Relaxed structures: P6/mmm YGa2(0001) on R-3m Sb(0001)

1 cell of YGa2(0001) on 1 of Sb(0001), with [2-1-10] along [1-210]; the film is strained by +4.0% and +4.0% in the plane and −5.5% along its normal. The learned potential PET-MAD placed the film on the substrate, for up to three pairs of terminations. DFT then relaxed up to 6 Å on each side of the interface, with the rest of the substrate held and the rest of the film rigid, and the same atoms of each slab alone.

The interface (6 Ga, 8 Sb and 3 Y atoms), relaxed in r2SCAN+rVV10:
17
Lattice="4.3296 0 0 -2.1648 3.7496 0 0 0 38.4" pbc="T T F"
Sb 0.001 0.005 7.161
Sb 2.168 1.255 8.663
Sb 0.005 2.503 10.982
Sb 0 0 12.472
Sb 2.165 1.25 14.734
Sb -0.058 2.525 16.275
Sb -2.122 3.724 18.351
Sb 2.09 1.278 19.951
Y 4.236 0.032 21.898
Ga -0.08 2.523 23.684
Ga 2.081 1.275 23.986
Y 4.244 0.026 25.84
Ga 2.077 1.277 27.734
Ga -0.087 2.527 27.717
Y 4.242 0.026 29.695
Ga 2.073 1.275 31.36
Ga -0.091 2.523 31.358

The strained slab of P6/mmm YGa2(0001) alone (6 Ga and 3 Y atoms), relaxed in r2SCAN+rVV10:
9
Lattice="4.3296 0 0 -2.1648 3.7496 0 0 0 22.4" pbc="T T F"
Y 2.152 3.736 6.639
Ga 2.149 1.237 8.3
Ga -0.011 2.485 8.281
Y 2.152 3.736 10.31
Ga 2.152 1.237 12.17
Ga -0.012 2.486 12.153
Y 2.152 3.735 14.131
Ga 2.148 1.234 15.796
Ga -0.016 2.483 15.793

The interface (6 Ga, 8 Sb and 3 Y atoms), relaxed in r2SCAN+rVV10:
17
Lattice="4.3296 0 0 -2.1648 3.7496 0 0 0 38.4" pbc="T T F"
Sb 0.001 0.005 6.782
Sb 2.168 1.255 8.284
Sb 0.005 2.503 10.603
Sb 0 0 12.093
Sb 2.165 1.25 14.355
Sb -0.033 2.518 15.876
Sb 4.318 0.007 18.112
Sb 2.123 1.274 19.604
Ga 2.196 1.236 22.317
Ga 0.029 2.487 22.599
Y -2.13 3.734 24.137
Ga 0.038 2.481 25.978
Ga 2.197 1.235 26.178
Y -2.126 3.731 27.969
Ga 2.2 1.233 29.949
Ga 0.036 2.482 29.94
Y -2.134 3.731 31.673

The strained slab of P6/mmm YGa2(0001) alone (6 Ga and 3 Y atoms), relaxed in r2SCAN+rVV10:
9
Lattice="4.3296 0 0 -2.1648 3.7496 0 0 0 22.4" pbc="T T F"
Ga 2.179 1.248 6.691
Ga 0.016 2.497 6.711
Y -2.149 3.747 8.274
Ga 0.019 2.495 10.235
Ga 2.175 1.25 10.251
Y -2.149 3.747 12.098
Ga 2.177 1.248 14.078
Ga 0.013 2.498 14.069
Y -2.157 3.747 15.803
